Relaxed surfaces of PtCZr3 (Pnma)

Miller indices refer to the conventional cell with roughly a = 6.4 Å, b = 8.8 Å, c = 6.1 Å. A slab's termination, or an adsorbate's site, needn't be the most stable one. Unless it was free, the lattice is the bulk crystal's, which may come from another functional.

A (100) slab (8 C, 8 Pt and 24 Zr atoms), relaxed in r2SCAN+rVV10:
40
Lattice="6.2264 0 0 0 8.9276 0 0 0 27.3358" pbc="T T F"
Zr 4.218 4.62 7.86
Zr 4.218 8.771 7.86
Zr 0.504 6.696 8.697
C 6.135 4.53 8.82
C 6.135 8.861 8.82
Pt 3.343 2.232 9.046
Zr 5.996 2.232 9.016
Pt 3.226 6.696 9.188
Zr 1.85 0.312 10.125
Zr 1.85 4.152 10.125
Zr 4.971 4.845 10.827
Zr 4.971 8.547 10.827
Pt 0.08 2.232 11.776
Zr 2.529 6.696 11.927
Zr 3.638 2.232 12.13
C 3.092 4.476 12.067
C 3.092 8.915 12.067
Pt 6.105 6.696 12.424
Zr 1.275 0.425 13.373
Zr 1.275 4.039 13.373
Zr 4.389 4.888 13.963
Zr 4.389 8.503 13.963
Pt 2.992 2.232 14.912
Zr 0.525 6.696 15.206
C 6.206 0.012 15.269
C 6.206 4.452 15.269
Zr 5.642 2.232 15.409
Pt 3.193 6.696 15.56
Zr 1.858 0.381 16.508
Zr 1.858 4.083 16.508
Zr 4.963 4.776 17.211
Zr 4.963 8.615 17.211
Pt 0.113 2.232 18.148
Pt 0.23 6.696 18.29
Zr 2.883 6.696 18.32
C 3.022 0.066 18.516
C 3.022 4.397 18.516
Zr 3.617 2.232 18.639
Zr 1.105 0.156 19.476
Zr 1.105 4.307 19.476

A (010) slab (8 C, 8 Pt and 24 Zr atoms), relaxed in r2SCAN+rVV10 with the first 20 atoms held:
40
Lattice="6.2264 0 0 0 6.4051 0 0 0 31.0711" pbc="T T F"
Zr 4.444 1.839 11.964
Zr 4.896 5.041 11.964
C 3.113 0 12.412
C 0 3.203 12.412
Zr 1.331 1.364 12.859
Zr 1.782 4.567 12.859
Zr 3.721 0.147 14.644
Pt 2.986 2.93 14.644
Zr 5.619 3.35 14.644
Pt 0.127 6.133 14.644
Zr 1.331 1.364 16.428
Zr 1.782 4.567 16.428
C 3.113 0 16.875
C 0 3.203 16.875
Zr 4.444 1.839 17.323
Zr 4.896 5.041 17.323
Pt 6.099 0.272 19.107
Zr 0.608 3.055 19.107
Pt 3.24 3.475 19.107
Zr 2.506 6.258 19.107
Zr 1.259 1.274 7.633
Zr 1.854 4.477 7.633
C 3.082 0.01 7.915
C 0.031 3.213 7.915
Zr 4.402 1.877 8.348
Zr 4.937 5.079 8.348
Pt 6.088 0.303 10.148
Pt 3.251 3.506 10.148
Zr 0.589 3.074 10.196
Zr 2.525 6.276 10.196
Zr 4.415 1.855 20.934
Zr 4.924 5.057 20.934
C 6.223 3.195 21.352
C 3.116 6.398 21.352
Zr 1.29 1.33 21.717
Zr 1.823 4.532 21.717
Pt 3.195 2.876 23.222
Pt 6.144 6.079 23.222
Zr 3.536 0.068 23.492
Zr 5.803 3.27 23.492

A (001) slab (8 C, 8 Pt and 24 Zr atoms), relaxed in r2SCAN+rVV10:
40
Lattice="6.4051 0 0 0 8.9276 0 0 0 27.0009" pbc="T T F"
Zr 5.243 0.053 7.818
Zr 5.243 4.411 7.818
Zr 3.157 6.696 8.423
C 3.318 0.007 8.801
C 3.318 4.457 8.801
Pt 6.34 2.232 8.961
Pt 6.122 6.696 9.023
Zr 3.109 2.232 9.199
Zr 1.325 4.75 10.034
Zr 1.325 8.641 10.034
Zr 4.501 4.812 10.758
Zr 4.501 8.58 10.758
Zr 6.237 2.232 11.505
Pt 2.908 6.696 11.842
Pt 3.401 2.232 11.921
C 0.011 4.466 11.964
C 0.011 8.925 11.964
Zr 0.192 6.696 12.463
Zr 1.915 0.372 13.184
Zr 1.915 4.091 13.184
Zr 5.117 0.372 13.817
Zr 5.117 4.091 13.817
Zr 3.395 6.696 14.538
C 3.213 4.466 15.037
C 3.213 8.925 15.037
Pt 0.199 2.232 15.08
Pt 6.111 6.696 15.159
Zr 3.034 2.232 15.495
Zr 1.298 4.812 16.243
Zr 1.298 8.58 16.243
Zr 4.528 4.75 16.967
Zr 4.528 8.641 16.967
Zr 6.311 2.232 17.802
Pt 3.137 2.232 18.04
Pt 2.919 6.696 17.977
C 0.115 0.007 18.2
C 0.115 4.457 18.2
Zr 6.36 6.696 18.577
Zr 2.041 0.053 19.183
Zr 2.041 4.411 19.183

A (121) slab (16 C, 16 Pt and 48 Zr atoms), relaxed in r2SCAN+rVV10:
80
Lattice="8.9327 0 0 -0.2527 12.6266 0 0 0 27.1558" pbc="T T F"
Zr 6.607 3.729 7.822
Zr 2.078 5.766 7.828
Zr 6.701 10.007 7.822
Zr 1.982 12.057 7.822
Zr 4.45 7.757 8.449
C 2.326 1.349 8.768
C 6.774 1.794 8.782
C 2.228 7.716 8.77
C 6.658 8.098 8.813
Zr 4.585 1.198 8.897
Zr 0.095 1.979 8.948
Pt -0.072 4.752 8.944
Pt 4.484 4.897 8.93
Pt 4.519 11.087 8.986
Pt -0.005 10.91 9.108
Zr -0.021 7.991 9.185
Zr 2.476 9.729 10.028
Zr 2.683 3.364 10.108
Zr 6.564 6.086 10.075
Zr 6.867 12.381 10.069
Zr 6.136 9.262 10.744
Zr 2.066 0.251 10.794
Zr 6.482 2.863 10.84
Zr 2.502 6.588 10.785
Zr 0.075 4.611 11.559
Pt 0.033 1.765 11.754
Pt 4.351 1.636 11.9
Pt 0.274 7.811 11.937
Zr -0.056 10.492 11.913
C 2.311 4.69 12.012
C 6.79 4.791 12.019
C 2.174 10.989 12.008
C 6.65 11.1 11.999
Zr 4.392 11.58 12.075
Pt 4.573 7.675 12.192
Zr 4.547 4.841 12.489
Zr 2.101 2.786 13.226
Zr 7.107 6.736 13.194
Zr 2.547 9.097 13.24
Zr 7.399 0.279 13.305
Zr 7.084 3.524 13.93
Zr 1.786 6.031 13.851
Zr 6.386 9.84 13.916
Zr 1.826 12.201 13.962
Zr 4.638 1.469 14.666
Pt 4.359 11.262 14.963
C 2.395 1.519 15.137
C 6.874 1.62 15.144
Zr 4.541 7.356 15.08
C 6.759 7.948 15.148
C 2.283 7.837 15.157
Zr 0.056 8.444 15.242
Pt 8.658 11.126 15.218
Pt 4.835 4.674 15.256
Pt 0.22 4.545 15.401
Zr 0.178 1.699 15.597
Zr 2.704 3.447 16.315
Zr 7.12 6.059 16.361
Zr 2.796 9.675 16.412
Zr 6.431 12.348 16.371
Zr 6.502 2.946 17.048
Zr 2.621 0.224 17.081
Zr 2.066 6.556 17.087
Zr 6.456 9.208 17.128
Pt 0.005 8.027 18.048
Zr 0.021 10.946 17.971
Pt 4.701 1.413 18.226
Pt 0.325 1.558 18.212
Zr 0.157 4.331 18.208
Pt 4.414 7.85 18.17
Zr 4.601 5.112 18.259
C 2.274 10.838 18.342
C 2.412 4.516 18.374
C 6.859 4.961 18.388
C 6.705 11.221 18.385
Zr 4.483 11.179 18.706
Zr 7.107 0.544 19.328
Zr 2.578 2.581 19.334
Zr 6.951 6.88 19.333
Zr 2.231 8.929 19.334

A (101) slab (12 C, 12 Pt and 36 Zr atoms), relaxed in r2SCAN+rVV10 with the first 20 atoms held:
60
Lattice="8.9276 0 0 0 8.9327 0 0 0 26.9808" pbc="T T F"
Zr 2.232 1.599 11.965
Zr 6.696 5.854 12.17
Zr 4.912 8.629 12.176
Zr 8.48 8.629 12.176
C 0 1.917 12.503
C 4.464 1.917 12.503
C 0 6.384 12.503
C 4.464 6.384 12.503
Zr 0.448 4.138 12.83
Zr 4.016 4.138 12.83
Zr 2.232 6.913 12.836
Zr 6.696 2.235 13.041
Pt 6.696 8.66 14.454
Pt 6.696 4.371 14.636
Zr 0.448 1.527 14.739
Zr 4.016 1.527 14.739
Zr 4.912 6.648 14.732
Zr 8.48 6.648 14.732
Pt 2.232 3.803 14.834
Pt 2.232 8.447 15.016
Zr 6.696 1.547 7.741
Zr 2.232 6.121 7.653
Zr 4.995 4.281 7.761
Zr 8.397 4.281 7.761
C 0.011 2.053 8.032
C 4.453 2.053 8.032
C 0.012 6.5 8.02
C 4.452 6.5 8.02
Zr 2.232 2.646 8.359
Zr 0.44 8.745 8.388
Zr 4.023 8.745 8.388
Zr 6.696 6.883 8.534
Pt 6.696 4.318 9.988
Pt 6.696 0.041 10.174
Zr 4.894 2.303 10.276
Zr 8.498 2.303 10.276
Zr 0.425 6.114 10.284
Zr 4.038 6.114 10.284
Pt 2.232 8.387 10.366
Pt 2.232 4.128 10.569
Zr 2.232 5.9 16.53
Zr 6.696 1.342 16.597
Zr 4.86 4.034 16.599
Zr 8.532 4.034 16.599
C 4.484 1.795 16.983
C 8.908 1.795 16.983
C 0.005 6.238 16.995
C 4.459 6.238 16.995
Zr 2.232 2.186 17.258
Zr 0.406 8.476 17.27
Zr 4.057 8.476 17.27
Zr 6.696 6.599 17.438
Pt 6.696 4.04 18.687
Pt 2.232 4.118 18.892
Pt 6.696 8.89 18.876
Zr 4.84 2.125 19.124
Zr 8.552 2.125 19.124
Zr 0.299 5.878 19.144
Zr 4.165 5.878 19.144
Pt 2.232 8.018 19.088

A (120) slab (12 C, 12 Pt and 36 Zr atoms), relaxed in r2SCAN+rVV10:
60
Lattice="6.2264 0 0 0 15.6142 0 0 0 25.523" pbc="T T F"
Zr 1.095 13.951 7.687
Zr 4.905 6.38 7.864
Zr 2.519 3.893 8.27
C 6.202 15.585 8.256
C 0.114 7.805 8.378
Zr 3.618 11.948 8.392
Zr 1.7 9.327 8.484
Pt 0.005 11.601 8.46
Zr 4.807 1.702 8.647
Pt 6.145 4.074 8.631
Zr 1.617 1.022 9.318
Zr 4.935 9.155 9.497
Pt 2.838 14.198 9.848
C 3.122 2.71 9.963
Zr 0.849 6.477 9.996
C 3.063 10.505 9.957
Pt 3.464 6.835 10.08
Zr 5.468 14.482 10.095
Zr 1.303 11.85 10.609
Zr 4.526 4.417 10.746
Zr 1.385 3.563 11.235
Zr 4.431 11.706 11.447
Pt 0.086 1.225 11.691
Zr 2.54 9.062 11.686
Zr 3.686 1.443 11.791
C 0.09 5.329 11.897
C 6.135 13.156 11.882
Pt 6.122 9.507 11.974
Zr 1.666 14.56 12.239
Zr 4.991 7.115 12.457
Zr 1.877 6.173 13.066
Zr 4.78 14.342 13.284
Pt 3.009 3.78 13.549
C 3.021 0.132 13.641
C 3.203 7.959 13.626
Zr 0.573 11.844 13.732
Zr 5.653 4.225 13.837
Pt 3.2 12.063 13.832
Zr 1.318 1.582 14.076
Zr 4.498 9.725 14.288
Zr 1.413 8.871 14.777
Zr 4.416 1.438 14.914
Pt 0.351 6.453 15.443
Zr 2.354 14.419 15.428
Zr 3.962 6.81 15.527
C 6.176 2.783 15.566
C 0.009 10.578 15.56
Pt 5.952 14.704 15.675
Zr 1.822 4.132 16.026
Zr 4.73 12.265 16.205
Pt 3.031 9.214 16.891
Zr 1.694 11.586 16.876
Zr 4.813 3.96 17.039
Zr 0.505 1.34 17.131
Pt 3.119 1.686 17.063
C 3.227 5.483 17.145
Zr 5.632 9.394 17.253
C 3.088 13.317 17.267
Zr 1.792 6.907 17.659
Zr 4.208 14.951 17.836
